Relaxed crystal structures

NaBiP2S6 (R3), relaxed in r2SCAN+rVV10:
{"group": "R3", "cell": {"a": 6.463, "c": 19.482}, "sites": [["Bi", "3a", 0, 0, 0.336], ["Na", "3a", 0, 0, 0.6878], ["P", "3a", 0, 0, 0.0669], ["P", "3a", 0, 0, 0.9523], ["S", "9b", 0.2861, 0.9728, 0.0978], ["S", "9b", 0.713, 1.0263, 0.9225]]}

CsBiP2S6 (P21), relaxed in r2SCAN+rVV10:
{"group": "P2_1", "cell": {"a": 6.814, "b": 7.376, "c": 10.5, "beta": 94.39}, "sites": [["Cs", "2a", 0.2696, 0.37, 0.4938], ["Bi", "2a", 0.2197, 0.5936, 0.0153], ["P", "2a", 0.7715, 0.3259, 0.7185], ["P", "2a", 0.6804, 0.5616, 0.8359], ["S", "2a", 0.7822, 0.3939, 0.5376], ["S", "2a", 0.6578, 0.4465, 0.0136], ["S", "2a", 0.0281, 0.2423, 0.8171], ["S", "2a", 0.4204, 0.6535, 0.7622], ["S", "2a", 0.5629, 0.1388, 0.752], ["S", "2a", 0.9048, 0.7466, 0.8371]]}

KBiP2S6 (Pc), relaxed in r2SCAN+rVV10:
{"group": "Pn", "cell": {"a": 6.6, "b": 7.526, "c": 9.631, "beta": 92.46}, "sites": [["K", "2a", 0.54, 0.1456, 0.745], ["Bi", "2a", 0.4579, 0.3497, 0.1945], ["P", "2a", 0.049, 0.1409, 0.9262], ["P", "2a", 0.9262, 0.3537, 0.0623], ["S", "2a", 0.0774, 0.2579, 0.7406], ["S", "2a", 0.8676, 0.2518, 0.2501], ["S", "2a", 0.3163, 0.0705, 0.0342], ["S", "2a", 0.6659, 0.4551, 0.9698], ["S", "2a", 0.149, 0.5391, 0.0564], ["S", "2a", 0.8642, 0.9291, 0.928]]}

CsBiP2S6 (P-1), relaxed in r2SCAN+rVV10:
{"group": "P-1", "cell": {"a": 7.054, "b": 7.426, "c": 10.396, "alpha": 82.85, "beta": 95.13, "gamma": 93.02}, "sites": [["Cs", "2i", 0.2315, 0.2343, 0.5014], ["Bi", "2i", 0.7148, 0.8289, 0.9588], ["P", "2i", 0.7435, 0.1631, 0.7114], ["P", "2i", 0.6604, 0.3576, 0.8447], ["S", "2i", 0.7488, 0.2829, 0.5314], ["S", "2i", 0.6814, 0.1999, 1.024], ["S", "2i", -0.0142, 0.0465, 0.8004], ["S", "2i", 0.3909, 0.4283, 0.8019], ["S", "2i", 0.5323, 0.9629, 0.7304], ["S", "2i", 0.8648, 0.5592, 0.8334]]}

CsBiP2S6 (Pc), relaxed in r2SCAN+rVV10:
{"group": "Pn", "cell": {"a": 6.661, "b": 7.725, "c": 10.431, "beta": 94.07}, "sites": [["Cs", "2a", 0.54, 0.1638, 0.74], ["Bi", "2a", 0.4799, 0.3435, 0.1703], ["P", "2a", 0.0538, 0.1438, 0.9292], ["P", "2a", 0.9529, 0.3549, 0.0612], ["S", "2a", 0.0574, 0.2641, 0.759], ["S", "2a", 0.9096, 0.2711, 0.239], ["S", "2a", 0.3288, 0.0759, 0.0285], ["S", "2a", 0.6914, 0.4677, 0.9834], ["S", "2a", 0.1817, 0.5278, 0.0421], ["S", "2a", 0.8859, 0.9305, 0.9253]]}
